Relaxed structures: amorphous Ca0.5Ta0.5O1.5N0.17 on 4H-SiC

The learned potential PET-MAD made the insulator by melting and quenching. DFT then relaxed each cell, the stacks only partly.

A periodic stack with two interfaces, and hydrogen caps where the channel is cut (C120Ca18H24N8O63Si120Ta18), relaxed in r2SCAN:
371
Lattice="9.2284 5.328 0 -9.2284 5.328 0 0 0 48.3246" pbc="T T T"
Si 6.125 5.331 0.013
Si -6.132 5.355 0.035
Si 1.556 7.957 0.03
Si -3.077 5.33 0.059
Si 3.062 5.333 0.076
Si -1.548 7.96 0.068
C -3.08 1.78 0.585
C -0.002 1.761 0.552
C -4.61 4.439 0.626
C -1.516 4.442 0.578
C 1.528 4.431 0.611
C 7.676 4.433 0.596
C -3.101 7.105 0.643
C 0.008 7.101 0.645
C 1.551 9.757 0.587
C 3.087 1.787 0.654
C 4.604 4.451 0.652
C 3.073 7.093 0.673
Si -3.075 1.777 2.487
Si -0.003 1.771 2.471
Si 3.08 1.779 2.52
Si -7.689 4.439 2.497
Si -4.613 4.439 2.514
Si -1.527 4.437 2.49
Si 1.53 4.438 2.508
Si 4.612 4.441 2.526
Si 7.688 4.442 2.502
Si -3.087 7.104 2.523
Si 0.003 7.098 2.522
Si 3.078 7.102 2.532
C -1.538 0.888 3.142
C 1.538 0.888 3.142
C -6.152 3.552 3.142
C -3.076 3.552 3.142
C 0 3.552 3.142
C 3.076 3.552 3.142
C 6.152 3.552 3.142
C -4.614 6.216 3.142
C -1.538 6.216 3.142
C 1.538 6.216 3.142
C 4.614 6.216 3.142
C 0 8.88 3.142
Si -1.538 0.888 5.036
Si 1.538 0.888 5.036
Si -6.152 3.552 5.036
Si -3.076 3.552 5.036
Si 0 3.552 5.036
Si 3.076 3.552 5.036
Si 6.152 3.552 5.036
Si -4.614 6.216 5.036
Si -1.538 6.216 5.036
Si 1.538 6.216 5.036
Si 4.614 6.216 5.036
Si 0 8.88 5.036
C -3.076 1.776 5.666
C 0 1.776 5.666
C 3.076 1.776 5.666
C -7.69 4.44 5.666
C -4.614 4.44 5.666
C -1.538 4.44 5.666
C 1.538 4.44 5.666
C 4.614 4.44 5.666
C 7.69 4.44 5.666
C -3.076 7.104 5.666
C 0 7.104 5.666
C 3.076 7.104 5.666
Si -3.076 1.776 7.554
Si 0 1.776 7.554
Si 3.076 1.776 7.554
Si -7.69 4.44 7.554
Si -4.614 4.44 7.554
Si -1.538 4.44 7.554
Si 1.538 4.44 7.554
Si 4.614 4.44 7.554
Si 7.69 4.44 7.554
Si -3.076 7.104 7.554
Si 0 7.104 7.554
Si 3.076 7.104 7.554
C 0 0 8.178
C -4.614 2.664 8.178
C -1.538 2.664 8.178
C 1.538 2.664 8.178
C 4.614 2.664 8.178
C -6.152 5.328 8.178
C -3.076 5.328 8.178
C 0 5.328 8.178
C 3.076 5.328 8.178
C 6.152 5.328 8.178
C -1.538 7.992 8.178
C 1.538 7.992 8.178
Si 0 0 10.071
Si -4.614 2.664 10.071
Si -1.538 2.664 10.071
Si 1.538 2.664 10.071
Si 4.614 2.664 10.071
Si -6.152 5.328 10.071
Si -3.076 5.328 10.071
Si 0 5.328 10.071
Si 3.076 5.328 10.071
Si 6.152 5.328 10.071
Si -1.538 7.992 10.071
Si 1.538 7.992 10.071
C -3.076 1.776 10.702
C 0 1.776 10.702
C 3.076 1.776 10.702
C -7.69 4.44 10.702
C -4.614 4.44 10.702
C -1.538 4.44 10.702
C 1.538 4.44 10.702
C 4.614 4.44 10.702
C 7.69 4.44 10.702
C -3.076 7.104 10.702
C 0 7.104 10.702
C 3.076 7.104 10.702
H -3.076 1.776 11.772
H 0 1.776 11.772
H 3.076 1.776 11.772
H -7.69 4.44 11.772
H -4.614 4.44 11.772
H -1.538 4.44 11.772
H 1.538 4.44 11.772
H 4.614 4.44 11.772
H 7.69 4.44 11.772
H -3.076 7.104 11.772
H 0 7.104 11.772
H 3.076 7.104 11.772
H -3.076 1.776 15.632
H 0 1.776 15.632
H 3.076 1.776 15.632
H -7.69 4.44 15.632
H -4.614 4.44 15.632
H -1.538 4.44 15.632
H 1.538 4.44 15.632
H 4.614 4.44 15.632
H 7.69 4.44 15.632
H -3.076 7.104 15.632
H 0 7.104 15.632
H 3.076 7.104 15.632
C -3.076 1.776 16.702
C 0 1.776 16.702
C 3.076 1.776 16.702
C -7.69 4.44 16.702
C -4.614 4.44 16.702
C -1.538 4.44 16.702
C 1.538 4.44 16.702
C 4.614 4.44 16.702
C 7.69 4.44 16.702
C -3.076 7.104 16.702
C 0 7.104 16.702
C 3.076 7.104 16.702
Si 0 0 17.333
Si -4.614 2.664 17.333
Si -1.538 2.664 17.333
Si 1.538 2.664 17.333
Si 4.614 2.664 17.333
Si -6.152 5.328 17.333
Si -3.076 5.328 17.333
Si 0 5.328 17.333
Si 3.076 5.328 17.333
Si 6.152 5.328 17.333
Si -1.538 7.992 17.333
Si 1.538 7.992 17.333
C 0 0 19.227
C -4.614 2.664 19.227
C -1.538 2.664 19.227
C 1.538 2.664 19.227
C 4.614 2.664 19.227
C -6.152 5.328 19.227
C -3.076 5.328 19.227
C 0 5.328 19.227
C 3.076 5.328 19.227
C 6.152 5.328 19.227
C -1.538 7.992 19.227
C 1.538 7.992 19.227
Si -3.076 1.776 19.85
Si 0 1.776 19.85
Si 3.076 1.776 19.85
Si -7.69 4.44 19.85
Si -4.614 4.44 19.85
Si -1.538 4.44 19.85
Si 1.538 4.44 19.85
Si 4.614 4.44 19.85
Si 7.69 4.44 19.85
Si -3.076 7.104 19.85
Si 0 7.104 19.85
Si 3.076 7.104 19.85
C -3.076 1.776 21.738
C 0 1.776 21.738
C 3.076 1.776 21.738
C -7.69 4.44 21.738
C -4.614 4.44 21.738
C -1.538 4.44 21.738
C 1.538 4.44 21.738
C 4.614 4.44 21.738
C 7.69 4.44 21.738
C -3.076 7.104 21.738
C 0 7.104 21.738
C 3.076 7.104 21.738
Si -1.538 0.888 22.369
Si 1.538 0.888 22.369
Si -6.152 3.552 22.369
Si -3.076 3.552 22.369
Si 0 3.552 22.369
Si 3.076 3.552 22.369
Si 6.152 3.552 22.369
Si -4.614 6.216 22.369
Si -1.538 6.216 22.369
Si 1.538 6.216 22.369
Si 4.614 6.216 22.369
Si 0 8.88 22.369
C -1.538 0.888 24.262
C 1.538 0.888 24.262
C -6.152 3.552 24.262
C -3.076 3.552 24.262
C 0 3.552 24.262
C 3.076 3.552 24.262
C 6.152 3.552 24.262
C -4.614 6.216 24.262
C -1.538 6.216 24.262
C 1.538 6.216 24.262
C 4.614 6.216 24.262
C 0 8.88 24.262
Si -0.004 1.773 24.905
Si -4.612 4.438 24.871
Si 1.537 4.438 24.892
Si 4.617 4.437 24.874
Si -1.532 4.452 24.89
Si -6.151 7.094 24.897
Si -3.079 7.11 24.904
Si -0.006 7.104 24.899
Si 3.072 7.106 24.857
Si 6.155 7.098 24.874
Si -1.534 9.768 24.919
Si 1.533 9.763 24.92
C 3.066 7.108 26.726
C -0.015 1.782 26.797
C -4.601 4.426 26.756
C 1.552 4.435 26.804
C 4.618 4.44 26.759
C 7.694 4.444 26.833
C -1.525 4.485 26.781
C -6.157 7.073 26.805
C -3.098 7.123 26.818
C -0.014 7.102 26.777
C 6.152 7.095 26.754
C 1.532 9.745 26.849
Si -3.078 5.346 27.348
Si 3.099 5.354 27.33
Si 4.61 7.96 27.3
Si 1.529 2.64 27.382
Si -1.559 2.711 27.403
Si 4.579 2.671 27.424
Si -6.138 5.284 27.435
Si 0.025 5.348 27.435
Si 6.153 5.333 27.38
Si 1.522 7.935 27.408
Si -0.003 0.013 27.501
Si -1.537 7.992 27.501
O 1.571 2.571 29.027
O -1.707 2.872 28.975
O 3.215 5.502 28.988
O 4.568 7.948 28.981
O 0.032 0.056 29.128
O -5.999 5.117 29.075
O -3.201 5.333 29.05
O 5.993 5.346 29.067
O 0.179 5.417 29.092
O 1.564 7.694 29.053
O -1.546 7.913 29.098
N 4.426 2.885 29.178
Ta -4.327 4.112 30.021
Ta 4.684 4.4 30.109
Ca -1.22 1.463 30.413
Ta 1.638 6.076 30.377
Ca 1.432 9.482 30.413
Ca -1.695 6.304 30.489
Ta 2.204 2.7 30.805
N 2.746 4.481 31.108
O -3.203 3.504 31.327
O -5.628 4.478 31.443
O 2.294 7.396 31.518
O 0.592 2.477 31.668
O 5.73 3.636 31.663
O 0.209 5.837 31.689
O -5.743 7.237 31.98
O 6.689 6.013 32.12
O -0.307 9.177 32.107
O -3.551 6.141 32.571
Ta 7.475 4.568 32.975
Ta -5.329 5.322 33.127
Ca -3.742 2.302 33.213
Ta -4.149 7.905 33.2
Ca -0.003 3.875 33.342
Ca 0.936 7.415 33.299
O -7.261 5.425 33.377
O 4.094 4.18 33.787
O -2.523 8.423 34.125
O -5.048 3.901 34.207
O -1.903 2.903 34.261
O 1.369 5.401 34.441
N 8.183 5.488 34.481
O -5.106 6.844 34.508
Ta -8.243 5.436 34.967
Ta 3.095 5.091 35.074
O 0.741 8.841 35.2
N 0.654 2.134 35.278
O 3.964 6.692 35.272
Ta -1.127 1.929 35.695
Ca -1.308 8.95 36.328
Ca 3.2 8.682 36.378
O -7.12 5.421 36.507
O 3.366 4.201 36.67
Ca -5.526 7.086 36.831
O -4.23 5.037 36.857
O 8.252 5.766 37.034
O -1.681 3.288 37.054
O 2.115 7.141 37.777
Ta -3.183 3.998 37.909
O -4.307 2.593 38.207
Ca 3.884 5.907 38.228
N -0.969 7.559 38.315
Ca 0.811 0.648 38.413
O 2.413 2.093 38.847
N -3.941 7.905 38.803
Ta 0.848 7.654 39.072
O -2.674 5.086 39.378
O 1.149 9.422 39.394
Ta -2.388 7.01 39.482
Ta 3.711 2.964 39.869
O 3.46 4.792 40.076
O 0.962 6.689 40.623
O -2.08 7.377 41.248
O 3.834 2.509 41.623
Ca 2.962 4.721 42.623
Ca -0.111 6.764 42.635
Ca -3.657 7.574 43.129
O 1.09 5.174 43.893
O 5.796 4.36 44.115
O -1.614 7.362 44.215
O 1.31 7.793 44.164
O 3.374 3.35 44.327
O -1.681 4.616 44.393
O -4.728 6.045 44.39
O 3.547 6.024 44.425
O 1.618 1.152 44.492
Ca 0.161 3.191 45.195
Ca -3.425 3.515 45.345
Ta 1.804 6.356 45.276
Ta -6.025 6.986 45.349
Ca -1.589 9.475 45.383
Ca 1.695 9.67 45.407
Ta 4.524 4.524 45.512
Ta -1.558 6.043 45.607
N 0.127 5.488 46.459
O -1.594 2.709 46.583
N 4.505 2.862 46.579
O -0.023 10.443 46.625
O 1.706 2.642 46.681
O 5.992 5.232 46.666
O -3.001 5.368 46.705
O 3.035 5.372 46.725
O -6.103 5.495 46.715
O 1.612 7.798 46.711
O 4.446 8.011 46.7
O -1.586 7.764 46.765
Si -1.546 2.654 48.212
Si -0.002 10.625 48.243
Si 1.564 2.647 48.298
Si 4.599 2.692 48.301
Si 0.033 5.351 48.263
Si 4.578 7.984 48.291

A periodic stack with two interfaces, and hydrogen caps where the channel is cut (C120Ca18H24N8O63Si120Ta18), relaxed in r2SCAN:
371
Lattice="9.2284 5.328 0 -9.2284 5.328 0 0 0 46.5447" pbc="T T T"
Si -4.63 2.72 -0.003
Si 4.622 2.669 0.027
Si -3.072 5.296 0.046
Si 3.1 5.303 0.016
Si 0.015 10.59 0.044
Si -6.173 5.354 0.145
Si 1.539 7.98 0.084
C 0.021 1.745 0.565
C -3.091 1.792 0.572
C 3.068 1.815 0.621
C -1.541 4.401 0.615
C 7.659 4.433 0.582
C 1.534 4.453 0.594
C -3.073 7.09 0.614
C 3.094 7.094 0.6
C 4.626 4.434 0.653
C -4.624 4.457 0.679
C -0.01 7.109 0.655
C 1.542 9.752 0.704
Si -3.079 1.78 2.49
Si 0.007 1.773 2.483
Si 3.072 1.791 2.515
Si -4.611 4.439 2.543
Si -1.537 4.427 2.5
Si 1.536 4.44 2.491
Si 4.617 4.438 2.527
Si 7.681 4.437 2.502
Si -3.072 7.102 2.516
Si -0.005 7.103 2.522
Si 3.081 7.099 2.513
Si 1.535 9.765 2.556
C -1.538 0.888 3.142
C 1.538 0.888 3.142
C -6.152 3.552 3.142
C -3.076 3.552 3.142
C 0 3.552 3.142
C 3.076 3.552 3.142
C 6.152 3.552 3.142
C -4.614 6.216 3.142
C -1.538 6.216 3.142
C 1.538 6.216 3.142
C 4.614 6.216 3.142
C 0 8.88 3.142
Si -1.538 0.888 5.036
Si 1.538 0.888 5.036
Si -6.152 3.552 5.036
Si -3.076 3.552 5.036
Si 0 3.552 5.036
Si 3.076 3.552 5.036
Si 6.152 3.552 5.036
Si -4.614 6.216 5.036
Si -1.538 6.216 5.036
Si 1.538 6.216 5.036
Si 4.614 6.216 5.036
Si 0 8.88 5.036
C -3.076 1.776 5.666
C 0 1.776 5.666
C 3.076 1.776 5.666
C -7.69 4.44 5.666
C -4.614 4.44 5.666
C -1.538 4.44 5.666
C 1.538 4.44 5.666
C 4.614 4.44 5.666
C 7.69 4.44 5.666
C -3.076 7.104 5.666
C 0 7.104 5.666
C 3.076 7.104 5.666
Si -3.076 1.776 7.554
Si 0 1.776 7.554
Si 3.076 1.776 7.554
Si -7.69 4.44 7.554
Si -4.614 4.44 7.554
Si -1.538 4.44 7.554
Si 1.538 4.44 7.554
Si 4.614 4.44 7.554
Si 7.69 4.44 7.554
Si -3.076 7.104 7.554
Si 0 7.104 7.554
Si 3.076 7.104 7.554
C 0 0 8.178
C -4.614 2.664 8.178
C -1.538 2.664 8.178
C 1.538 2.664 8.178
C 4.614 2.664 8.178
C -6.152 5.328 8.178
C -3.076 5.328 8.178
C 0 5.328 8.178
C 3.076 5.328 8.178
C 6.152 5.328 8.178
C -1.538 7.992 8.178
C 1.538 7.992 8.178
Si 0 0 10.071
Si -4.614 2.664 10.071
Si -1.538 2.664 10.071
Si 1.538 2.664 10.071
Si 4.614 2.664 10.071
Si -6.152 5.328 10.071
Si -3.076 5.328 10.071
Si 0 5.328 10.071
Si 3.076 5.328 10.071
Si 6.152 5.328 10.071
Si -1.538 7.992 10.071
Si 1.538 7.992 10.071
C -3.076 1.776 10.702
C 0 1.776 10.702
C 3.076 1.776 10.702
C -7.69 4.44 10.702
C -4.614 4.44 10.702
C -1.538 4.44 10.702
C 1.538 4.44 10.702
C 4.614 4.44 10.702
C 7.69 4.44 10.702
C -3.076 7.104 10.702
C 0 7.104 10.702
C 3.076 7.104 10.702
H -3.076 1.776 11.772
H 0 1.776 11.772
H 3.076 1.776 11.772
H -7.69 4.44 11.772
H -4.614 4.44 11.772
H -1.538 4.44 11.772
H 1.538 4.44 11.772
H 4.614 4.44 11.772
H 7.69 4.44 11.772
H -3.076 7.104 11.772
H 0 7.104 11.772
H 3.076 7.104 11.772
H -3.076 1.776 15.632
H 0 1.776 15.632
H 3.076 1.776 15.632
H -7.69 4.44 15.632
H -4.614 4.44 15.632
H -1.538 4.44 15.632
H 1.538 4.44 15.632
H 4.614 4.44 15.632
H 7.69 4.44 15.632
H -3.076 7.104 15.632
H 0 7.104 15.632
H 3.076 7.104 15.632
C -3.076 1.776 16.702
C 0 1.776 16.702
C 3.076 1.776 16.702
C -7.69 4.44 16.702
C -4.614 4.44 16.702
C -1.538 4.44 16.702
C 1.538 4.44 16.702
C 4.614 4.44 16.702
C 7.69 4.44 16.702
C -3.076 7.104 16.702
C 0 7.104 16.702
C 3.076 7.104 16.702
Si 0 0 17.333
Si -4.614 2.664 17.333
Si -1.538 2.664 17.333
Si 1.538 2.664 17.333
Si 4.614 2.664 17.333
Si -6.152 5.328 17.333
Si -3.076 5.328 17.333
Si 0 5.328 17.333
Si 3.076 5.328 17.333
Si 6.152 5.328 17.333
Si -1.538 7.992 17.333
Si 1.538 7.992 17.333
C 0 0 19.227
C -4.614 2.664 19.227
C -1.538 2.664 19.227
C 1.538 2.664 19.227
C 4.614 2.664 19.227
C -6.152 5.328 19.227
C -3.076 5.328 19.227
C 0 5.328 19.227
C 3.076 5.328 19.227
C 6.152 5.328 19.227
C -1.538 7.992 19.227
C 1.538 7.992 19.227
Si -3.076 1.776 19.85
Si 0 1.776 19.85
Si 3.076 1.776 19.85
Si -7.69 4.44 19.85
Si -4.614 4.44 19.85
Si -1.538 4.44 19.85
Si 1.538 4.44 19.85
Si 4.614 4.44 19.85
Si 7.69 4.44 19.85
Si -3.076 7.104 19.85
Si 0 7.104 19.85
Si 3.076 7.104 19.85
C -3.076 1.776 21.738
C 0 1.776 21.738
C 3.076 1.776 21.738
C -7.69 4.44 21.738
C -4.614 4.44 21.738
C -1.538 4.44 21.738
C 1.538 4.44 21.738
C 4.614 4.44 21.738
C 7.69 4.44 21.738
C -3.076 7.104 21.738
C 0 7.104 21.738
C 3.076 7.104 21.738
Si -1.538 0.888 22.369
Si 1.538 0.888 22.369
Si -6.152 3.552 22.369
Si -3.076 3.552 22.369
Si 0 3.552 22.369
Si 3.076 3.552 22.369
Si 6.152 3.552 22.369
Si -4.614 6.216 22.369
Si -1.538 6.216 22.369
Si 1.538 6.216 22.369
Si 4.614 6.216 22.369
Si 0 8.88 22.369
C -1.538 0.888 24.262
C 1.538 0.888 24.262
C -6.152 3.552 24.262
C -3.076 3.552 24.262
C 0 3.552 24.262
C 3.076 3.552 24.262
C 6.152 3.552 24.262
C -4.614 6.216 24.262
C -1.538 6.216 24.262
C 1.538 6.216 24.262
C 4.614 6.216 24.262
C 0 8.88 24.262
Si -3.073 1.78 24.894
Si 0.003 1.771 24.894
Si 3.076 1.78 24.878
Si -4.606 4.441 24.892
Si -1.545 4.437 24.898
Si 1.54 4.44 24.88
Si 4.62 4.441 24.897
Si 7.687 4.437 24.895
Si -3.075 7.105 24.908
Si -0.003 7.102 24.886
Si 3.076 7.098 24.902
Si 1.533 9.766 24.881
C -3.072 1.789 26.78
C 0.01 1.766 26.788
C 3.076 1.791 26.754
C -4.598 4.45 26.764
C -1.547 4.439 26.789
C 1.542 4.441 26.763
C 4.63 4.444 26.799
C 7.679 4.434 26.784
C -3.069 7.112 26.817
C -0.003 7.097 26.775
C 3.079 7.084 26.809
C 1.529 9.758 26.753
Si -6.152 5.327 27.331
Si -0.003 5.32 27.349
Si -4.613 2.683 27.408
Si -1.529 2.662 27.417
Si 1.543 2.67 27.368
Si 3.078 5.297 27.423
Si 6.163 5.353 27.399
Si -4.615 7.988 27.396
Si -1.528 7.993 27.432
Si 1.541 7.984 27.368
Si -0.009 10.634 27.415
Si -3.073 5.34 27.468
O -6.18 5.359 28.928
O -4.633 2.717 29.022
O 4.513 2.696 29.049
O -0.015 5.185 29.003
O 1.439 8.003 29.016
O 1.549 2.767 29.051
O 3.116 5.113 29.07
O -3.064 5.407 29.098
O 6.232 5.52 29.069
O -1.393 7.998 29.082
N -0.14 10.537 29.145
N -1.37 2.59 29.154
Ta -0.127 3.725 30.216
Ca -4.734 4.514 30.227
Ta 0.192 8.773 30.243
Ca -7.585 6.137 30.288
Ta 7.634 6.192 30.268
Ta 3.324 3.469 30.363
Ca 4.331 6.446 30.448
Ca -2.188 6.68 30.744
O 1.578 4.092 31.239
O -0.166 1.977 31.377
O 4.477 4.386 31.426
O 1.509 9.535 31.397
O -1.228 9.908 31.421
O 3.152 1.928 31.453
O -1.125 4.659 31.525
O -0.21 7.425 31.517
O 6.328 6.707 31.61
O -4.452 4.012 32.406
O 3.038 6.865 32.36
Ca 0.981 5.848 32.575
Ca -2.207 3.213 32.885
Ca 6.175 4.677 32.869
Ca 1.514 2.324 32.984
O -2.78 7.711 33.273
Ca 0.282 9.271 33.319
Ta 3.826 8.13 33.433
O 1.742 4.314 34.173
O -8.235 5.885 34.442
O -0.093 7.129 34.426
O 5.255 7.407 34.358
O -2.296 5.017 34.5
O 7.677 4.92 34.574
O 2.508 8.711 34.646
Ta -1.952 6.819 34.655
N -0.604 2.77 35.075
Ta -0.632 0.876 35.566
Ta 1.013 3.715 35.758
Ca -2.88 3.221 35.967
Ca -6.691 5.337 36.057
Ca 1.364 7.195 36.179
O 2.262 2.545 36.505
N -2.426 7.309 36.497
O -4.465 5.101 36.635
O 0.779 5.166 36.831
O -2.127 1.252 36.905
O 0.338 0.33 37.102
O 1.665 8.875 37.511
Ta -3.076 5.841 37.569
O -2.06 4.304 37.864
Ca 6.409 4.642 37.895
Ca 3.46 2.618 38.497
O 4.168 4.773 38.519
O -6.685 5.955 38.723
Ta -8.08 4.839 38.753
Ca -1.639 2.299 38.9
O -3.724 6.577 39.183
O -0.373 0.441 39.661
N 6.069 6.097 39.831
N -2.002 8.839 40.112
O 1.561 8.995 40.243
Ta 4.411 5.209 40.344
O 4.391 3.238 40.496
O 2.981 6.511 40.463
Ta -3.106 7.57 40.803
Ta 7.5 5.369 41.053
Ta 2.345 7.945 41.539
O -1.289 1.711 41.885
N -2.011 6.387 42.016
O 5.718 5.355 42.235
O 4.108 8.209 42.304
O 3.338 4.642 42.393
O -0.681 9.736 42.467
O 0.97 7.196 42.571
O -3.617 8.229 42.674
O -7.18 4.257 42.822
O -4.53 5.702 42.83
Ca -3.082 2.046 43.382
Ca 0.188 1.423 43.634
Ca 1.395 4.911 43.599
Ta -2.817 6.716 43.637
Ta -5.466 4.378 43.664
Ta 4.678 4.366 43.671
Ta 0.067 8.618 43.817
N -1.477 7.901 44.735
O -1.478 2.45 44.839
O 1.512 2.781 44.804
O 5.939 5.381 44.845
O 4.737 2.758 44.906
O -4.675 2.973 44.883
O 3.27 5.184 44.907
O -3.13 5.287 44.944
O -0.137 5.417 44.927
O 0.07 10.284 44.945
O 1.513 8.043 44.993
O -6.213 5.37 45.06
Si 1.536 2.696 46.432
Si -1.518 2.629 46.452
Si -0.034 5.337 46.512
Si 6.116 5.346 46.519
Si -1.536 7.964 46.522
